Relaxed surfaces of SiB3 (Imma)

Miller indices refer to the conventional cell with roughly a = 8.4 Å, b = 12.6 Å, c = 6.2 Å. A slab's termination, or an adsorbate's site, needn't be the most stable one. Unless it was free, the lattice is the bulk crystal's, which may come from another functional.

A (110) slab with CO added as an adsorbate (48 B, 1 C, 1 O and 16 Si atoms), relaxed in r2SCAN with the first 33 atoms held:
66
Lattice="6.2055 0 0 3.1027 7.5429 0 0 0 27.6676" pbc="T T F"
B 3.054 5.494 5.749
Si 6.159 0.113 6.442
B 4.416 6.204 6.401
B 7.906 6.221 6.448
B 3.967 4.553 6.845
Si 6.16 6.943 6.776
B 2.127 4.572 6.862
B 6.177 2.051 7.508
B 3.031 5.894 7.599
B 5.2 3.626 7.692
B 7.102 3.653 7.697
Si 3.067 1.253 7.982
B 1.392 2.149 8.549
B 4.762 2.082 8.549
B 6.141 4.556 8.977
B 6.197 1.22 9.115
Si 3.603 6.833 9.24
Si 5.892 6.558 9.258
B 4.747 3.61 9.468
B 7.55 3.673 9.48
Si 3.044 4.548 10.004
B 0.96 2.142 10.288
B 5.208 2.099 10.278
B 6.15 3.598 10.549
B 6.213 7.434 11.049
B 2.136 1.409 11.348
B 4.069 1.375 11.347
Si 3.076 6.407 11.616
B 4.788 7.394 12.104
B 7.607 7.352 12.096
Si 5.808 4.452 12.393
B 3.114 2.274 12.574
B 6.194 6.442 12.594
Si 3.502 4.266 12.784
B 4.521 1.322 13.056
B 1.702 1.364 13.073
Si 6.23 2.322 13.528
B 5.243 7.342 13.824
B 7.176 7.309 13.822
B 3.099 1.282 14.121
B 3.168 5.121 14.637
B 4.118 6.618 14.907
B 8.348 6.579 14.896
Si 6.278 4.139 15.235
B 7.973 5.046 15.711
B 4.575 5.106 15.722
Si 5.723 1.879 15.844
Si 3.424 2.161 15.927
B 3.124 7.492 16.083
B 3.178 4.167 16.215
B 4.565 6.632 16.636
B 7.919 6.568 16.638
Si 6.251 7.482 17.22
B 6.267 2.875 17.48
B 2.214 5.069 17.494
B 4.119 5.099 17.501
B 3.14 6.667 17.68
B 5.356 4.14 18.32
B 7.184 4.123 18.301
Si 3.165 1.807 18.434
Si 6.263 1.038 18.627
B 1.371 2.504 18.702
B 4.957 2.523 18.74
B 6.282 3.372 19.639
C 6.295 3.539 21.111
O 6.293 3.611 22.25

A (110) slab with CO added as an adsorbate (48 B, 1 C, 1 O and 16 Si atoms), relaxed in r2SCAN with the first 33 atoms held:
66
Lattice="6.2055 0 0 3.1027 7.5429 0 0 0 27.6676" pbc="T T F"
B 3.054 5.494 5.749
Si 6.159 0.113 6.442
B 4.416 6.204 6.401
B 7.906 6.221 6.448
B 3.967 4.553 6.845
Si 6.16 6.943 6.776
B 2.127 4.572 6.862
B 6.177 2.051 7.508
B 3.031 5.894 7.599
B 5.2 3.626 7.692
B 7.102 3.653 7.697
Si 3.067 1.253 7.982
B 1.392 2.149 8.549
B 4.762 2.082 8.549
B 6.141 4.556 8.977
B 6.197 1.22 9.115
Si 3.603 6.833 9.24
Si 5.892 6.558 9.258
B 4.747 3.61 9.468
B 7.55 3.673 9.48
Si 3.044 4.548 10.004
B 0.96 2.142 10.288
B 5.208 2.099 10.278
B 6.15 3.598 10.549
B 6.213 7.434 11.049
B 2.136 1.409 11.348
B 4.069 1.375 11.347
Si 3.076 6.407 11.616
B 4.788 7.394 12.104
B 7.607 7.352 12.096
Si 5.808 4.452 12.393
B 3.114 2.274 12.574
B 6.194 6.442 12.594
Si 3.498 4.265 12.739
B 4.519 1.318 13.062
B 1.706 1.361 13.074
Si 6.226 2.242 13.605
B 5.236 7.344 13.822
B 7.171 7.311 13.818
B 3.103 1.272 14.119
B 3.145 5.131 14.561
B 4.081 6.636 14.889
B 8.35 6.595 14.876
Si 6.246 4.205 14.997
B 7.942 5.029 15.603
B 4.553 5.094 15.624
Si 3.434 2.122 15.915
Si 5.734 1.885 16.054
B 3.151 4.117 16.086
B 3.1 7.475 16.1
B 7.897 6.539 16.608
B 4.533 6.604 16.619
Si 6.223 7.476 17.232
B 2.173 4.973 17.336
B 4.104 5.005 17.351
B 3.111 6.463 17.649
B 6.255 2.716 17.757
B 7.161 4.176 18.246
B 5.323 4.2 18.267
Si 3.136 1.826 18.47
B 1.42 2.636 18.875
B 4.847 2.662 18.917
C 3.07 6.919 19.191
Si 6.239 1.384 19.372
B 6.236 3.484 19.479
O 3.002 6.2 20.14

A (110) slab with CO added as an adsorbate (48 B, 1 C, 1 O and 16 Si atoms), relaxed in r2SCAN with the first 33 atoms held:
66
Lattice="6.2055 0 0 3.1027 7.5429 0 0 0 27.6676" pbc="T T F"
B 3.054 5.494 5.749
Si 6.159 0.113 6.442
B 4.416 6.204 6.401
B 7.906 6.221 6.448
B 3.967 4.553 6.845
Si 6.16 6.943 6.776
B 2.127 4.572 6.862
B 6.177 2.051 7.508
B 3.031 5.894 7.599
B 5.2 3.626 7.692
B 7.102 3.653 7.697
Si 3.067 1.253 7.982
B 1.392 2.149 8.549
B 4.762 2.082 8.549
B 6.141 4.556 8.977
B 6.197 1.22 9.115
Si 3.603 6.833 9.24
Si 5.892 6.558 9.258
B 4.747 3.61 9.468
B 7.55 3.673 9.48
Si 3.044 4.548 10.004
B 0.96 2.142 10.288
B 5.208 2.099 10.278
B 6.15 3.598 10.549
B 6.213 7.434 11.049
B 2.136 1.409 11.348
B 4.069 1.375 11.347
Si 3.076 6.407 11.616
B 4.788 7.394 12.104
B 7.607 7.352 12.096
Si 5.808 4.452 12.393
B 3.114 2.274 12.574
B 6.194 6.442 12.594
Si 3.499 4.26 12.748
B 4.518 1.31 13.07
B 1.714 1.371 13.071
Si 6.232 2.25 13.58
B 7.143 7.295 13.823
B 5.22 7.358 13.813
B 3.108 1.28 14.151
B 3.144 5.124 14.572
B 4.04 6.654 14.846
B 8.289 6.547 14.878
Si 6.262 4.213 15
B 4.569 5.151 15.607
B 7.966 4.974 15.65
Si 3.479 2.206 15.93
Si 5.757 1.94 15.998
B 9.212 7.497 16.024
B 3.217 4.147 16.101
B 4.486 6.698 16.517
B 7.846 6.437 16.626
B 4.043 5.185 17.33
B 2.253 4.923 17.445
Si 6.188 7.126 17.436
B 3.086 6.618 17.586
B 6.477 2.559 17.738
Si 3.46 1.615 18.2
C 5.135 5.02 18.441
B 7.498 3.78 18.457
B 1.714 2.117 18.712
Si 6.492 0.746 18.786
O 5.764 6.09 18.831
B 5.174 2.177 18.938
B 5.765 3.74 18.863
B 6.697 2.688 19.649

A (110) slab with CO added as an adsorbate (48 B, 1 C, 1 O and 16 Si atoms), relaxed in r2SCAN with the first 33 atoms held:
66
Lattice="6.2055 0 0 3.1027 7.5429 0 0 0 27.6676" pbc="T T F"
B 3.054 5.494 5.749
Si 6.159 0.113 6.442
B 4.416 6.204 6.401
B 7.906 6.221 6.448
B 3.967 4.553 6.845
Si 6.16 6.943 6.776
B 2.127 4.572 6.862
B 6.177 2.051 7.508
B 3.031 5.894 7.599
B 5.2 3.626 7.692
B 7.102 3.653 7.697
Si 3.067 1.253 7.982
B 1.392 2.149 8.549
B 4.762 2.082 8.549
B 6.141 4.556 8.977
B 6.197 1.22 9.115
Si 3.603 6.833 9.24
Si 5.892 6.558 9.258
B 4.747 3.61 9.468
B 7.55 3.673 9.48
Si 3.044 4.548 10.004
B 0.96 2.142 10.288
B 5.208 2.099 10.278
B 6.15 3.598 10.549
B 6.213 7.434 11.049
B 2.136 1.409 11.348
B 4.069 1.375 11.347
Si 3.076 6.407 11.616
B 4.788 7.394 12.104
B 7.607 7.352 12.096
Si 5.808 4.452 12.393
B 3.114 2.274 12.574
B 6.194 6.442 12.594
Si 3.502 4.268 12.735
B 4.513 1.318 13.063
B 1.705 1.359 13.069
Si 6.225 2.247 13.585
B 7.169 7.317 13.823
B 5.246 7.35 13.828
B 3.092 1.28 14.126
B 3.173 5.16 14.552
B 4.129 6.636 14.915
B 8.332 6.589 14.892
Si 6.272 4.199 14.987
B 7.97 5.012 15.59
B 4.585 5.084 15.624
Si 3.362 2.158 15.899
Si 5.658 1.886 16.001
B 3.193 4.12 16.005
B 3.107 7.467 16.11
B 7.89 6.474 16.627
B 4.574 6.525 16.652
B 2.298 4.924 17.302
B 4.031 4.948 17.372
B 3.122 6.519 17.608
Si 6.228 7.01 17.623
B 6.22 2.712 17.71
Si 2.991 1.64 18.158
B 7.504 4.041 18.28
B 5.027 3.97 18.427
Si 6.187 0.889 18.751
B 4.711 2.284 18.801
B 1.285 2.385 18.83
C 6.309 4.733 18.878
O 6.206 6.048 19.086
B 6.016 2.884 19.55

A (110) slab (48 B and 16 Si atoms), relaxed in HSE06+D4 with the first 33 atoms held:
64
Lattice="6.2055 0 0 3.1027 7.5429 0 0 0 27.6676" pbc="T T F"
B 3.054 5.494 5.749
Si 6.159 0.113 6.442
B 4.416 6.204 6.401
B 7.906 6.221 6.448
B 3.967 4.553 6.845
Si 6.16 6.943 6.776
B 2.127 4.572 6.862
B 6.177 2.051 7.508
B 3.031 5.894 7.599
B 5.2 3.626 7.692
B 7.102 3.653 7.697
Si 3.067 1.253 7.982
B 1.392 2.149 8.549
B 4.762 2.082 8.549
B 6.141 4.556 8.977
B 6.197 1.22 9.115
Si 3.603 6.833 9.24
Si 5.892 6.558 9.258
B 4.747 3.61 9.468
B 7.55 3.673 9.48
Si 3.044 4.548 10.004
B 0.96 2.142 10.288
B 5.208 2.099 10.278
B 6.15 3.598 10.549
B 6.213 7.434 11.049
B 2.136 1.409 11.348
B 4.069 1.375 11.347
Si 3.076 6.407 11.616
B 4.788 7.394 12.104
B 7.607 7.352 12.096
Si 5.808 4.452 12.393
B 3.114 2.274 12.574
B 6.194 6.442 12.594
Si 3.508 4.253 12.76
B 4.52 1.322 13.056
B 1.699 1.362 13.06
Si 6.238 2.342 13.501
B 5.242 7.342 13.804
B 7.166 7.311 13.805
B 3.088 1.279 14.098
B 3.159 5.12 14.577
B 4.096 6.614 14.846
B 8.351 6.573 14.837
Si 6.267 4.126 15.276
B 4.557 5.113 15.662
B 7.973 5.051 15.651
Si 5.671 1.844 15.815
Si 3.405 2.192 15.847
B 3.111 7.488 16.005
B 3.171 4.182 16.15
B 4.542 6.635 16.562
B 7.922 6.567 16.564
Si 6.241 7.448 17.117
B 6.276 2.91 17.394
B 2.219 5.086 17.423
B 4.099 5.115 17.427
B 3.131 6.683 17.606
B 5.344 4.187 18.231
B 7.18 4.168 18.212
Si 3.146 1.783 18.27
Si 6.253 1.084 18.514
B 1.396 2.514 18.543
B 4.895 2.53 18.598
B 6.254 3.201 19.281

A (110) slab with CO added as an adsorbate (48 B, 1 C, 1 O and 16 Si atoms), relaxed in HSE06+D4 with the first 33 atoms held:
66
Lattice="6.2055 0 0 3.1027 7.5429 0 0 0 27.6676" pbc="T T F"
B 3.054 5.494 5.749
Si 6.159 0.113 6.442
B 4.416 6.204 6.401
B 7.906 6.221 6.448
B 3.967 4.553 6.845
Si 6.16 6.943 6.776
B 2.127 4.572 6.862
B 6.177 2.051 7.508
B 3.031 5.894 7.599
B 5.2 3.626 7.692
B 7.102 3.653 7.697
Si 3.067 1.253 7.982
B 1.392 2.149 8.549
B 4.762 2.082 8.549
B 6.141 4.556 8.977
B 6.197 1.22 9.115
Si 3.603 6.833 9.24
Si 5.892 6.558 9.258
B 4.747 3.61 9.468
B 7.55 3.673 9.48
Si 3.044 4.548 10.004
B 0.96 2.142 10.288
B 5.208 2.099 10.278
B 6.15 3.598 10.549
B 6.213 7.434 11.049
B 2.136 1.409 11.348
B 4.069 1.375 11.347
Si 3.076 6.407 11.616
B 4.788 7.394 12.104
B 7.607 7.352 12.096
Si 5.808 4.452 12.393
B 3.114 2.274 12.574
B 6.194 6.442 12.594
Si 3.507 4.256 12.767
B 4.519 1.321 13.045
B 1.702 1.361 13.06
Si 6.234 2.329 13.481
B 5.247 7.345 13.809
B 7.17 7.314 13.809
B 3.095 1.282 14.102
B 3.167 5.127 14.59
B 4.11 6.62 14.864
B 8.355 6.584 14.854
Si 6.277 4.125 15.238
B 4.571 5.111 15.671
B 7.976 5.053 15.66
Si 5.701 1.861 15.756
Si 3.42 2.189 15.869
B 3.124 7.491 16.039
B 3.179 4.182 16.16
B 4.561 6.629 16.58
B 7.923 6.565 16.582
Si 6.25 7.468 17.157
B 6.268 2.92 17.351
B 2.22 5.075 17.434
B 4.114 5.106 17.441
B 3.14 6.666 17.625
B 5.359 4.146 18.227
B 7.184 4.129 18.21
Si 3.165 1.817 18.325
Si 6.265 1.045 18.471
B 1.366 2.507 18.569
B 4.964 2.524 18.603
B 6.283 3.353 19.52
C 6.294 3.523 20.995
O 6.289 3.6 22.126
